Relaxed surfaces of NiAu6Li (Pmmm)

Miller indices refer to the conventional cell with roughly a = 5.7 Å, b = 5.7 Å, c = 8.0 Å. A slab's termination, or an adsorbate's site, needn't be the most stable one. Unless it was free, the lattice is the bulk crystal's, which may come from another functional.

A (101) slab (24 Au, 4 Li and 4 Ni atoms), relaxed in RPBE with the first 16 atoms held:
32
Lattice="5.8613 0 0 0 9.8916 0 0 0 21.337" pbc="T T F"
Au 1.417 1.029 5.809
Au 4.444 1.029 5.809
Au 2.931 3.445 5.758
Li 2.931 8.405 5.825
Au 0 8.451 5.847
Au 1.408 5.844 5.89
Au 4.453 5.844 5.89
Ni 0 3.494 6.055
Li 0 0.216 8.235
Au 2.931 0.216 8.235
Au 1.41 2.719 8.203
Au 4.452 2.719 8.203
Ni 0 5.162 8.235
Au 2.931 5.162 8.235
Au 1.41 7.605 8.266
Au 4.452 7.605 8.266
Au 0 1.98 10.619
Au 1.402 4.507 10.571
Au 4.46 4.507 10.571
Ni 0 6.931 10.608
Au 2.931 6.934 10.6
Au 1.434 9.363 10.566
Au 4.427 9.363 10.566
Li 2.931 1.983 10.652
Ni 0 8.615 12.698
Au 2.931 3.655 12.923
Au 1.399 6.263 12.933
Au 4.462 6.263 12.933
Au 1.459 1.171 12.993
Au 4.402 1.171 12.993
Li 0 3.702 13.014
Au 2.931 8.649 13.132

A (101) slab with H added as an adsorbate (24 Au, 1 H, 4 Li and 4 Ni atoms), relaxed in RPBE with the first 16 atoms held:
33
Lattice="5.8613 0 0 0 9.8916 0 0 0 21.337" pbc="T T F"
Au 2.931 8.604 5.699
Au 1.458 1.135 5.839
Au 4.404 1.135 5.839
Li 0 3.659 5.818
Au 2.931 3.611 5.909
Au 1.4 6.215 5.912
Au 4.461 6.215 5.912
Ni 0 8.56 6.1
Au 0 1.937 8.247
Li 2.931 1.937 8.247
Ni 0 6.883 8.247
Au 2.931 6.883 8.247
Au 1.41 9.317 8.228
Au 4.452 9.317 8.228
Au 1.41 4.448 8.266
Au 4.452 4.448 8.266
Au 2.949 0.188 10.578
Au 1.448 2.678 10.586
Au 4.444 2.701 10.634
Ni 0.005 5.112 10.576
Au 2.93 5.123 10.614
Au 1.422 7.553 10.58
Au 4.463 7.567 10.571
Li 0.016 0.183 10.658
Ni 0.044 3.445 12.81
Au 4.466 5.821 12.918
Au 1.468 0.964 12.999
Au 4.492 0.979 13.013
Au 1.419 5.862 12.956
Au 0.022 8.414 12.994
Li 2.957 8.379 12.994
Au 3.002 3.374 13.116
H 1.313 3.974 13.719

A (101) slab with H added as an adsorbate (24 Au, 1 H, 4 Li and 4 Ni atoms), relaxed in RPBE with the first 16 atoms held:
33
Lattice="5.8613 0 0 0 9.8916 0 0 0 21.337" pbc="T T F"
Au 2.931 8.604 5.699
Au 1.458 1.135 5.839
Au 4.404 1.135 5.839
Li 0 3.659 5.818
Au 2.931 3.611 5.909
Au 1.4 6.215 5.912
Au 4.461 6.215 5.912
Ni 0 8.56 6.1
Au 0 1.937 8.247
Li 2.931 1.937 8.247
Ni 0 6.883 8.247
Au 2.931 6.883 8.247
Au 1.41 9.317 8.228
Au 4.452 9.317 8.228
Au 1.41 4.448 8.266
Au 4.452 4.448 8.266
Au 2.931 0.196 10.584
Au 1.432 2.697 10.599
Au 4.429 2.697 10.599
Ni 0 5.127 10.557
Au 2.931 5.138 10.613
Au 1.409 7.571 10.58
Au 4.452 7.571 10.58
Li 0 0.197 10.658
Ni 0 3.5 12.778
Au 1.444 5.86 12.948
Au 4.418 5.86 12.948
Au 1.418 1.027 13.015
Au 4.443 1.027 13.015
Li 2.931 8.408 12.968
Au 0 8.469 12.974
Au 2.931 3.415 13.063
H 0 4.757 13.78
